Relaxed structures from a DFT study of HF adsorbed on Si-terminated C49-TiSi2(021) (axes a < c < b)

They can include metastable forms and reference structures, such as a clean host or a free molecule. Learned potentials proposed many of the starting structures, and made any amorphous part.

A slab (FHSi60Ti30), relaxed in rev-vdW-DF2 with the first 50 atoms held:
92
Lattice="11.7086 0 0 -1.6479 11.592 0 0 0 25" pbc="T T F"
Si 1.822 2.099 6
Si 10.859 4.418 6
Si 8.188 6.736 6
Si 5.517 9.055 6
Si 2.845 11.373 6
Si 8.806 2.053 6.371
Si 6.135 4.371 6.371
Si 3.464 6.689 6.371
Si 0.793 9.008 6.371
Si 9.83 11.326 6.371
Ti 7.108 0.096 7.026
Ti 4.437 2.414 7.026
Ti 1.766 4.732 7.026
Ti -0.906 7.051 7.026
Ti 8.132 9.369 7.026
Ti 11.299 2.226 7.299
Ti 8.627 4.544 7.299
Ti 5.956 6.863 7.299
Ti 3.285 9.181 7.299
Ti 0.614 11.499 7.299
Si 9.6 0.269 7.954
Si 6.929 2.587 7.954
Si 4.258 4.906 7.954
Si 1.586 7.224 7.954
Si -1.085 9.543 7.954
Si 4.876 0.222 8.325
Si 2.205 2.541 8.325
Si -0.466 4.859 8.325
Si 8.571 7.177 8.325
Si 5.9 9.496 8.325
Si 0.732 0.844 9.162
Si 9.77 3.162 9.162
Si 7.098 5.481 9.162
Si 4.427 7.799 9.162
Si 1.756 10.117 9.162
Si 7.717 0.797 9.533
Si 5.045 3.115 9.533
Si 2.374 5.434 9.533
Si -0.297 7.752 9.533
Si 8.74 10.07 9.533
Ti 3.347 1.158 10.188
Ti 0.676 3.477 10.188
Ti 9.713 5.795 10.188
Ti 7.042 8.114 10.188
Ti 4.371 10.432 10.188
Ti 10.209 0.97 10.46
Ti 7.538 3.289 10.46
Ti 4.866 5.607 10.46
Ti 2.195 7.926 10.46
Ti -0.476 10.244 10.46
Si 5.845 1.337 11.136
Si 3.172 3.657 11.134
Si 0.501 5.974 11.135
Si 9.538 8.293 11.136
Si 6.868 10.611 11.136
Si 1.15 1.323 11.516
Si 10.186 3.641 11.516
Si 7.515 5.961 11.516
Si 4.843 8.279 11.516
Si 2.17 10.594 11.514
Si 8.716 1.947 12.325
Si 6.044 4.267 12.326
Si 3.373 6.583 12.325
Si 0.7 8.9 12.323
Si 9.739 11.222 12.326
Si 3.924 1.828 12.808
Si 1.253 4.144 12.81
Si 10.291 6.461 12.812
Si 7.619 8.779 12.815
Si 4.947 11.096 12.822
Ti 11.252 2.169 13.338
Ti 8.579 4.489 13.337
Ti 5.908 6.807 13.337
Ti 3.234 9.123 13.335
Ti 0.567 11.443 13.336
Ti 6.463 2.053 13.61
Ti 3.79 4.366 13.614
Ti 1.119 6.684 13.616
Ti 10.156 9.004 13.616
Ti 7.484 11.322 13.618
Si 4.786 0.135 14.355
Si 2.118 2.449 14.365
Si -0.55 4.763 14.365
Si 8.49 7.08 14.366
Si 5.817 9.396 14.368
Si 8.887 2.145 14.642
Si 6.215 4.464 14.643
Si 3.543 6.78 14.641
Si 0.869 9.095 14.641
Si 9.914 11.415 14.644
H 3.428 0.147 16.517
F 1.129 11.502 17.161

A slab (FHSi60Ti30), relaxed in rev-vdW-DF2 with the first 50 atoms held:
92
Lattice="11.7086 0 0 -1.6479 11.592 0 0 0 25" pbc="T T F"
Si 1.822 2.099 6
Si 10.859 4.418 6
Si 8.188 6.736 6
Si 5.517 9.055 6
Si 2.845 11.373 6
Si 8.806 2.053 6.371
Si 6.135 4.371 6.371
Si 3.464 6.689 6.371
Si 0.793 9.008 6.371
Si 9.83 11.326 6.371
Ti 7.108 0.096 7.026
Ti 4.437 2.414 7.026
Ti 1.766 4.732 7.026
Ti -0.906 7.051 7.026
Ti 8.132 9.369 7.026
Ti 11.299 2.226 7.299
Ti 8.627 4.544 7.299
Ti 5.956 6.863 7.299
Ti 3.285 9.181 7.299
Ti 0.614 11.499 7.299
Si 9.6 0.269 7.954
Si 6.929 2.587 7.954
Si 4.258 4.906 7.954
Si 1.586 7.224 7.954
Si -1.085 9.543 7.954
Si 4.876 0.222 8.325
Si 2.205 2.541 8.325
Si -0.466 4.859 8.325
Si 8.571 7.177 8.325
Si 5.9 9.496 8.325
Si 0.732 0.844 9.162
Si 9.77 3.162 9.162
Si 7.098 5.481 9.162
Si 4.427 7.799 9.162
Si 1.756 10.117 9.162
Si 7.717 0.797 9.533
Si 5.045 3.115 9.533
Si 2.374 5.434 9.533
Si -0.297 7.752 9.533
Si 8.74 10.07 9.533
Ti 3.347 1.158 10.188
Ti 0.676 3.477 10.188
Ti 9.713 5.795 10.188
Ti 7.042 8.114 10.188
Ti 4.371 10.432 10.188
Ti 10.209 0.97 10.46
Ti 7.538 3.289 10.46
Ti 4.866 5.607 10.46
Ti 2.195 7.926 10.46
Ti -0.476 10.244 10.46
Si 5.846 1.339 11.138
Si 3.173 3.656 11.136
Si 0.501 5.973 11.136
Si 9.538 8.292 11.136
Si 6.868 10.611 11.136
Si 1.148 1.323 11.515
Si 10.185 3.642 11.515
Si 7.515 5.959 11.515
Si 4.843 8.278 11.515
Si 2.166 10.59 11.508
Si 8.715 1.947 12.325
Si 6.044 4.265 12.325
Si 3.372 6.582 12.325
Si 0.698 8.899 12.326
Si 9.737 11.22 12.325
Si 3.926 1.825 12.816
Si 1.254 4.142 12.814
Si 10.29 6.46 12.812
Si 7.619 8.78 12.814
Si 4.949 11.099 12.817
Ti 11.251 2.17 13.334
Ti 8.577 4.486 13.34
Ti 5.907 6.808 13.334
Ti 3.235 9.123 13.333
Ti 0.563 11.442 13.333
Ti 6.463 2.051 13.623
Ti 3.792 4.366 13.617
Ti 1.118 6.684 13.615
Ti 10.155 9.003 13.615
Ti 7.483 11.323 13.617
Si 4.772 0.102 14.349
Si 2.12 2.445 14.368
Si -0.55 4.764 14.366
Si 8.488 7.081 14.366
Si 5.817 9.399 14.368
Si 8.892 2.143 14.642
Si 6.213 4.468 14.642
Si 3.544 6.782 14.64
Si 0.873 9.101 14.642
Si 9.911 11.418 14.64
H 5.704 1.18 16.252
F 6.191 1.743 16.856

A slab (FHSi60Ti30), relaxed in rev-vdW-DF2 with the first 50 atoms held:
92
Lattice="11.7086 0 0 -1.6479 11.592 0 0 0 25" pbc="T T F"
Si 1.822 2.099 6
Si 10.859 4.418 6
Si 8.188 6.736 6
Si 5.517 9.055 6
Si 2.845 11.373 6
Si 8.806 2.053 6.371
Si 6.135 4.371 6.371
Si 3.464 6.689 6.371
Si 0.793 9.008 6.371
Si 9.83 11.326 6.371
Ti 7.108 0.096 7.026
Ti 4.437 2.414 7.026
Ti 1.766 4.732 7.026
Ti -0.906 7.051 7.026
Ti 8.132 9.369 7.026
Ti 11.299 2.226 7.299
Ti 8.627 4.544 7.299
Ti 5.956 6.863 7.299
Ti 3.285 9.181 7.299
Ti 0.614 11.499 7.299
Si 9.6 0.269 7.954
Si 6.929 2.587 7.954
Si 4.258 4.906 7.954
Si 1.586 7.224 7.954
Si -1.085 9.543 7.954
Si 4.876 0.222 8.325
Si 2.205 2.541 8.325
Si -0.466 4.859 8.325
Si 8.571 7.177 8.325
Si 5.9 9.496 8.325
Si 0.732 0.844 9.162
Si 9.77 3.162 9.162
Si 7.098 5.481 9.162
Si 4.427 7.799 9.162
Si 1.756 10.117 9.162
Si 7.717 0.797 9.533
Si 5.045 3.115 9.533
Si 2.374 5.434 9.533
Si -0.297 7.752 9.533
Si 8.74 10.07 9.533
Ti 3.347 1.158 10.188
Ti 0.676 3.477 10.188
Ti 9.713 5.795 10.188
Ti 7.042 8.114 10.188
Ti 4.371 10.432 10.188
Ti 10.209 0.97 10.46
Ti 7.538 3.289 10.46
Ti 4.866 5.607 10.46
Ti 2.195 7.926 10.46
Ti -0.476 10.244 10.46
Si 5.844 1.337 11.136
Si 3.174 3.656 11.136
Si 0.503 5.974 11.136
Si 9.538 8.293 11.134
Si 6.867 10.611 11.135
Si 1.148 1.323 11.516
Si 10.184 3.639 11.514
Si 7.516 5.96 11.516
Si 4.844 8.278 11.516
Si 2.173 10.598 11.516
Si 8.714 1.944 12.323
Si 6.044 4.266 12.326
Si 3.373 6.584 12.325
Si 0.701 8.904 12.326
Si 9.739 11.22 12.325
Si 3.925 1.824 12.815
Si 1.253 4.141 12.821
Si 10.29 6.465 12.808
Si 7.619 8.781 12.81
Si 4.949 11.098 12.812
Ti 11.248 2.167 13.335
Ti 8.581 4.488 13.336
Ti 5.91 6.806 13.338
Ti 3.237 9.126 13.337
Ti 0.565 11.444 13.337
Ti 6.462 2.049 13.616
Ti 3.789 4.367 13.618
Ti 1.121 6.69 13.61
Ti 10.155 9.003 13.614
Ti 7.485 11.321 13.616
Si 4.795 0.125 14.366
Si 2.123 2.441 14.368
Si -0.555 4.772 14.355
Si 8.485 7.086 14.365
Si 5.816 9.4 14.365
Si 8.883 2.141 14.641
Si 6.219 4.46 14.644
Si 3.545 6.782 14.642
Si 0.872 9.101 14.643
Si 9.909 11.418 14.641
H 9.811 4.769 16.522
F 9.16 4.531 17.165

A slab (FHSi60Ti30), relaxed in rev-vdW-DF2 with the first 50 atoms held:
92
Lattice="11.7086 0 0 -1.6479 11.592 0 0 0 25" pbc="T T F"
Si 1.822 2.099 6
Si 10.859 4.418 6
Si 8.188 6.736 6
Si 5.517 9.055 6
Si 2.845 11.373 6
Si 8.806 2.053 6.371
Si 6.135 4.371 6.371
Si 3.464 6.689 6.371
Si 0.793 9.008 6.371
Si 9.83 11.326 6.371
Ti 7.108 0.096 7.026
Ti 4.437 2.414 7.026
Ti 1.766 4.732 7.026
Ti -0.906 7.051 7.026
Ti 8.132 9.369 7.026
Ti 11.299 2.226 7.299
Ti 8.627 4.544 7.299
Ti 5.956 6.863 7.299
Ti 3.285 9.181 7.299
Ti 0.614 11.499 7.299
Si 9.6 0.269 7.954
Si 6.929 2.587 7.954
Si 4.258 4.906 7.954
Si 1.586 7.224 7.954
Si -1.085 9.543 7.954
Si 4.876 0.222 8.325
Si 2.205 2.541 8.325
Si -0.466 4.859 8.325
Si 8.571 7.177 8.325
Si 5.9 9.496 8.325
Si 0.732 0.844 9.162
Si 9.77 3.162 9.162
Si 7.098 5.481 9.162
Si 4.427 7.799 9.162
Si 1.756 10.117 9.162
Si 7.717 0.797 9.533
Si 5.045 3.115 9.533
Si 2.374 5.434 9.533
Si -0.297 7.752 9.533
Si 8.74 10.07 9.533
Ti 3.347 1.158 10.188
Ti 0.676 3.477 10.188
Ti 9.713 5.795 10.188
Ti 7.042 8.114 10.188
Ti 4.371 10.432 10.188
Ti 10.209 0.97 10.46
Ti 7.538 3.289 10.46
Ti 4.866 5.607 10.46
Ti 2.195 7.926 10.46
Ti -0.476 10.244 10.46
Si 5.844 1.336 11.136
Si 3.172 3.655 11.136
Si 0.502 5.974 11.136
Si 9.54 8.294 11.137
Si 6.867 10.611 11.136
Si 1.149 1.322 11.515
Si 10.186 3.641 11.515
Si 7.508 5.953 11.508
Si 4.843 8.278 11.515
Si 2.171 10.597 11.515
Si 8.715 1.945 12.325
Si 6.041 4.262 12.326
Si 3.371 6.583 12.325
Si 0.701 8.902 12.325
Si 9.738 11.221 12.326
Si 3.924 1.823 12.812
Si 1.253 4.143 12.814
Si 10.291 6.462 12.817
Si 7.62 8.78 12.817
Si 4.948 11.097 12.814
Ti 11.25 2.171 13.335
Ti 8.578 4.486 13.333
Ti 5.905 6.805 13.333
Ti 3.237 9.125 13.335
Ti 0.563 11.441 13.34
Ti 6.46 2.047 13.615
Ti 3.789 4.366 13.615
Ti 1.117 6.686 13.617
Ti 10.158 9.006 13.622
Ti 7.486 11.321 13.617
Si 8.467 7.058 14.35
Si 4.793 0.127 14.366
Si 2.122 2.444 14.366
Si -0.549 4.762 14.368
Si 5.815 9.4 14.368
Si 8.886 2.145 14.64
Si 6.216 4.464 14.642
Si 3.545 6.781 14.64
Si 0.876 9.098 14.642
Si 9.908 11.421 14.642
H 9.399 8.124 16.269
F 9.874 8.67 16.896

A slab (FHSi60Ti30), relaxed in rev-vdW-DF2 with the first 50 atoms held:
92
Lattice="11.7086 0 0 -1.6479 11.592 0 0 0 25" pbc="T T F"
Si 1.822 2.099 6
Si 10.859 4.418 6
Si 8.188 6.736 6
Si 5.517 9.055 6
Si 2.845 11.373 6
Si 8.806 2.053 6.371
Si 6.135 4.371 6.371
Si 3.464 6.689 6.371
Si 0.793 9.008 6.371
Si 9.83 11.326 6.371
Ti 7.108 0.096 7.026
Ti 4.437 2.414 7.026
Ti 1.766 4.732 7.026
Ti -0.906 7.051 7.026
Ti 8.132 9.369 7.026
Ti 11.299 2.226 7.299
Ti 8.627 4.544 7.299
Ti 5.956 6.863 7.299
Ti 3.285 9.181 7.299
Ti 0.614 11.499 7.299
Si 9.6 0.269 7.954
Si 6.929 2.587 7.954
Si 4.258 4.906 7.954
Si 1.586 7.224 7.954
Si -1.085 9.543 7.954
Si 4.876 0.222 8.325
Si 2.205 2.541 8.325
Si -0.466 4.859 8.325
Si 8.571 7.177 8.325
Si 5.9 9.496 8.325
Si 0.732 0.844 9.162
Si 9.77 3.162 9.162
Si 7.098 5.481 9.162
Si 4.427 7.799 9.162
Si 1.756 10.117 9.162
Si 7.717 0.797 9.533
Si 5.045 3.115 9.533
Si 2.374 5.434 9.533
Si -0.297 7.752 9.533
Si 8.74 10.07 9.533
Ti 3.347 1.158 10.188
Ti 0.676 3.477 10.188
Ti 9.713 5.795 10.188
Ti 7.042 8.114 10.188
Ti 4.371 10.432 10.188
Ti 10.209 0.97 10.46
Ti 7.538 3.289 10.46
Ti 4.866 5.607 10.46
Ti 2.195 7.926 10.46
Ti -0.476 10.244 10.46
Si 5.843 1.337 11.135
Si 3.172 3.656 11.136
Si 0.502 5.974 11.137
Si 9.54 8.293 11.136
Si 6.867 10.612 11.134
Si 1.149 1.325 11.516
Si 10.185 3.642 11.516
Si 7.513 5.957 11.514
Si 4.844 8.279 11.516
Si 2.173 10.597 11.516
Si 8.715 1.947 12.325
Si 6.043 4.263 12.323
Si 3.373 6.585 12.326
Si 0.702 8.902 12.325
Si 9.739 11.223 12.326
Si 3.925 1.824 12.812
Si 1.254 4.143 12.815
Si 10.29 6.46 12.822
Si 7.619 8.783 12.808
Si 4.948 11.099 12.811
Ti 11.25 2.17 13.337
Ti 8.576 4.486 13.335
Ti 5.909 6.806 13.336
Ti 3.238 9.124 13.338
Ti 0.566 11.445 13.336
Ti 6.461 2.047 13.616
Ti 3.791 4.367 13.616
Ti 1.118 6.685 13.618
Ti 10.158 9.008 13.61
Ti 7.484 11.321 13.614
Si 4.793 0.126 14.365
Si 2.124 2.444 14.366
Si -0.548 4.76 14.368
Si 8.481 7.091 14.355
Si 5.814 9.404 14.365
Si 8.886 2.144 14.641
Si 6.211 4.459 14.641
Si 3.548 6.778 14.644
Si 0.874 9.1 14.642
Si 9.909 11.419 14.643
H 7.139 7.07 16.525
F 6.492 6.824 17.169
